Relaxed crystal structures

K2Li2TiO4 (P21/c), relaxed in r2SCAN:
{"group": "P2_1/c", "cell": {"a": 5.638, "b": 8.326, "c": 11.514, "beta": 109.14}, "sites": [["K", "4e", 0.1687, 0.0066, 0.3272], ["K", "4e", 0.2165, 0.2048, 0.5957], ["Li", "4e", 0.1293, 0.0165, 0.929], ["Li", "4e", 0.3958, 0.5587, 0.3038], ["Ti", "4e", 0.3839, 0.705, 0.5789], ["O", "4e", 0.2323, 0.5232, 0.6114], ["O", "4e", 0.2911, 0.8012, 0.9121], ["O", "4e", 0.2843, 0.1616, 0.8476], ["O", "4e", 0.2986, 0.6034, 0.1301]]}

K2Ti6O13 (C2/m), relaxed in r2SCAN:
{"group": "C2/m", "cell": {"a": 15.626, "b": 3.787, "c": 9.138, "beta": 99.81}, "sites": [["K", "4i", 0.4545, 0, 0.2448], ["Ti", "4i", 0.1146, 0, 0.0965], ["Ti", "4i", 0.1709, 0, 0.4376], ["Ti", "4i", 0.2319, 0, 0.7761], ["O", "2a", 0, 0, 0], ["O", "4i", 0.2392, 0, 0.2406], ["O", "4i", 0.0779, 0, 0.2908], ["O", "4i", 0.2965, 0, 0.5716], ["O", "4i", 0.1346, 0, 0.6159], ["O", "4i", 0.3581, 0, 0.887], ["O", "4i", 0.1669, 0, 0.9157]]}

TiO2 (C2/m), relaxed in r2SCAN:
{"group": "C2/m", "cell": {"a": 12.187, "b": 3.733, "c": 6.561, "beta": 107.01}, "sites": [["Ti", "4i", 0.1944, 0, 0.2827], ["Ti", "4i", 0.1007, 0, 0.7097], ["O", "4i", 0.1329, 0, 0.0036], ["O", "4i", 0.264, 0, 0.6531], ["O", "4i", 0.0583, 0, 0.3705], ["O", "4i", 0.3615, 0, 0.2942]]}

TiO2 (I4/mmm), relaxed in r2SCAN:
{"group": "I4/mmm", "cell": {"a": 8.698, "c": 3.762}, "sites": [["Ti", "8i", 0.2911, 0, 0], ["O", "8h", 0.1601, 0.1601, 0], ["O", "8j", 0.1512, 0.5, 0]]}

TiO2 (Cmcm), relaxed in r2SCAN:
{"group": "Cmcm", "cell": {"a": 3.738, "b": 12.167, "c": 12.555}, "sites": [["Ti", "8f", 0, 0.2292, 0.1074], ["Ti", "8f", 0, 0.9334, 0.1068], ["O", "8f", 0, 0.0799, 0.0655], ["O", "8f", 0, 0.3927, 0.1008], ["O", "8f", 0, 0.759, 0.0772], ["O", "4c", 0, 0.2121, 0.25], ["O", "4c", 0, 0.9467, 0.25]]}

TiO2 (C2/m), relaxed in r2SCAN:
{"group": "C2/m", "cell": {"a": 12.22, "b": 3.747, "c": 25.213, "beta": 98.54}, "sites": [["Ti", "4i", 0.1712, 0, 0.07], ["Ti", "4i", 0.8801, 0, 0.0738], ["Ti", "4i", 0.6982, 0, 0.1753], ["Ti", "4i", 0.4089, 0, 0.1779], ["Ti", "4i", 0.7539, 0, 0.3201], ["Ti", "4i", 0.4559, 0, 0.3226], ["Ti", "4i", 0.3274, 0, 0.4289], ["Ti", "4i", 0.624, 0, 0.4269], ["O", "4i", 0.1588, 0, -0.001], ["O", "4i", 0.0268, 0, 0.0797], ["O", "4i", 0.3502, 0, 0.0854], ["O", "4i", 0.7012, 0, 0.0874], ["O", "4i", 0.5518, 0, 0.1652], ["O", "4i", 0.8774, 0, 0.1614], ["O", "4i", 0.2298, 0, 0.1647], ["O", "4i", 0.7238, 0, 0.2491], ["O", "4i", 0.4316, 0, 0.2489], ["O", "4i", 0.6089, 0, 0.3408], ["O", "4i", 0.9193, 0, 0.3253], ["O", "4i", 0.2878, 0, 0.3365], ["O", "4i", 0.4716, 0, 0.4076], ["O", "4i", 0.1617, 0, 0.4257], ["O", "4i", 0.7913, 0, 0.4129], ["O", "4i", 0.3658, 0, 0.4992]]}

TiO2 (C2/m), relaxed in r2SCAN:
{"group": "C2/m", "cell": {"a": 12.233, "b": 3.752, "c": 18.738, "beta": 95.62}, "sites": [["Ti", "4i", 0.1638, 0, 0.0936], ["Ti", "4i", 0.8724, 0, 0.0986], ["Ti", "4i", 0.6792, 0, 0.2338], ["Ti", "4i", 0.3897, 0, 0.2375], ["Ti", "4i", 0.7198, 0, 0.4274], ["Ti", "4i", 0.4211, 0, 0.4309], ["O", "4i", 0.1593, 0, 0.9987], ["O", "4i", 0.0183, 0, 0.1062], ["O", "4i", 0.3412, 0, 0.1141], ["O", "4i", 0.6917, 0, 0.1167], ["O", "4i", 0.534, 0, 0.2208], ["O", "4i", 0.8602, 0, 0.2154], ["O", "4i", 0.2119, 0, 0.2196], ["O", "4i", 0.6978, 0, 0.3325], ["O", "4i", 0.4044, 0, 0.3323], ["O", "4i", 0.5722, 0, 0.4543], ["O", "4i", 0.8847, 0, 0.4346], ["O", "4i", 0.2521, 0, 0.4492]]}
